Relaxed structures: Ta(110) on Zr-ended CaZrO3(010) (orthorhombic perovskite structure)

The metal film is strained to fit the substrate, and the learned potential PET-MAD placed it. DFT then relaxed the substrate's upper half and the film's two nearest planes, with the rest of the film rigid.

The substrate's slab alone (16 Ca, 48 O and 16 Zr atoms), relaxed in r2SCAN+rVV10:
80
Lattice="0 5.7553 0 -11.1295 0 0 0 0 34.577" pbc="T T F"
O -7.806 2.582 5.5
O -2.242 2.582 5.5
O -6.106 5.46 5.5
O -0.542 5.46 5.5
Ca -8.213 0.357 5.663
Ca -2.648 0.357 5.663
Ca -5.7 3.235 5.663
Ca -0.135 3.235 5.663
O -10.09 1.773 7.01
O -4.525 1.773 7.01
O -9.388 4.651 7.01
O -3.823 4.651 7.01
Zr -11.111 0.017 7.43
Zr -5.546 0.017 7.43
Zr -8.366 2.894 7.43
Zr -2.801 2.894 7.43
O -7.308 1.076 7.862
O -1.744 1.076 7.862
O -6.604 3.954 7.863
O -1.04 3.954 7.863
O -10.53 0.243 9.471
O -4.966 0.243 9.471
Ca -5.633 2.574 9.476
Ca -0.068 2.574 9.476
O -8.947 3.121 9.471
O -3.382 3.121 9.471
Ca -8.279 5.451 9.476
Ca -2.714 5.451 9.476
O -7.251 1.15 11
O -1.686 1.15 11
O -6.661 4.028 11
O -1.097 4.028 11
Zr -8.351 2.876 11.458
Zr -2.786 2.876 11.458
Zr -11.126 5.753 11.459
Zr -5.561 5.753 11.459
O -10.034 1.729 11.929
O -4.469 1.729 11.929
O -9.443 4.607 11.929
O -3.878 4.607 11.929
Ca -8.423 0.3 13.465
Ca -2.859 0.3 13.465
O -7.742 2.635 13.465
O -2.177 2.635 13.465
Ca -11.053 3.178 13.465
Ca -5.488 3.178 13.465
O -6.17 5.513 13.465
O -0.605 5.513 13.465
O -10.001 1.696 14.967
O -4.437 1.696 14.967
O -9.476 4.574 14.966
O -3.911 4.574 14.966
Zr -5.567 0.015 15.444
Zr -0.002 0.015 15.444
Zr -8.345 2.892 15.444
Zr -2.78 2.892 15.444
O -7.23 1.172 15.947
O -1.665 1.172 15.947
O -6.682 4.049 15.948
O -1.117 4.049 15.948
O -10.495 0.221 17.46
O -4.93 0.221 17.46
O -8.982 3.099 17.46
O -3.417 3.099 17.46
Ca -5.721 2.624 17.583
Ca -0.157 2.624 17.583
Ca -8.19 5.502 17.583
Ca -2.625 5.502 17.583
O -7.146 1.303 19.013
O -1.581 1.303 19.013
O -6.766 4.181 19.013
O -1.201 4.181 19.013
Zr -8.476 2.866 19.369
Zr -2.911 2.866 19.369
Zr -11.001 5.743 19.369
Zr -5.436 5.743 19.369
O -10.056 1.756 19.832
O -4.492 1.756 19.832
O -9.42 4.634 19.832
O -3.855 4.634 19.832

The strained film alone (32 Ta atoms), relaxed in r2SCAN+rVV10:
32
Lattice="0 5.7553 0 -11.1295 0 0 0 0 34.577" pbc="T T F"
Ta -0.42 0.004 22.243
Ta -8.767 0.723 22.243
Ta -5.985 1.443 22.243
Ta -3.202 2.162 22.243
Ta -0.42 2.882 22.243
Ta -8.767 3.601 22.243
Ta -5.985 4.32 22.243
Ta -3.202 5.04 22.243
Ta -4.594 0.364 24.397
Ta -1.812 1.083 24.397
Ta -10.159 1.802 24.397
Ta -7.376 2.522 24.397
Ta -4.594 3.241 24.397
Ta -1.812 3.961 24.397
Ta -10.159 4.68 24.397
Ta -7.376 5.4 24.397
Ta -0.42 0.004 26.66
Ta -8.767 0.724 26.66
Ta -5.985 1.443 26.66
Ta -3.203 2.163 26.66
Ta -0.42 2.882 26.66
Ta -8.767 3.601 26.66
Ta -5.985 4.321 26.66
Ta -3.203 5.04 26.66
Ta -4.594 0.364 28.99
Ta -1.811 1.084 28.99
Ta -10.159 1.803 28.99
Ta -7.376 2.522 28.99
Ta -4.594 3.242 28.99
Ta -1.811 3.961 28.99
Ta -10.159 4.681 28.99
Ta -7.376 5.4 28.99
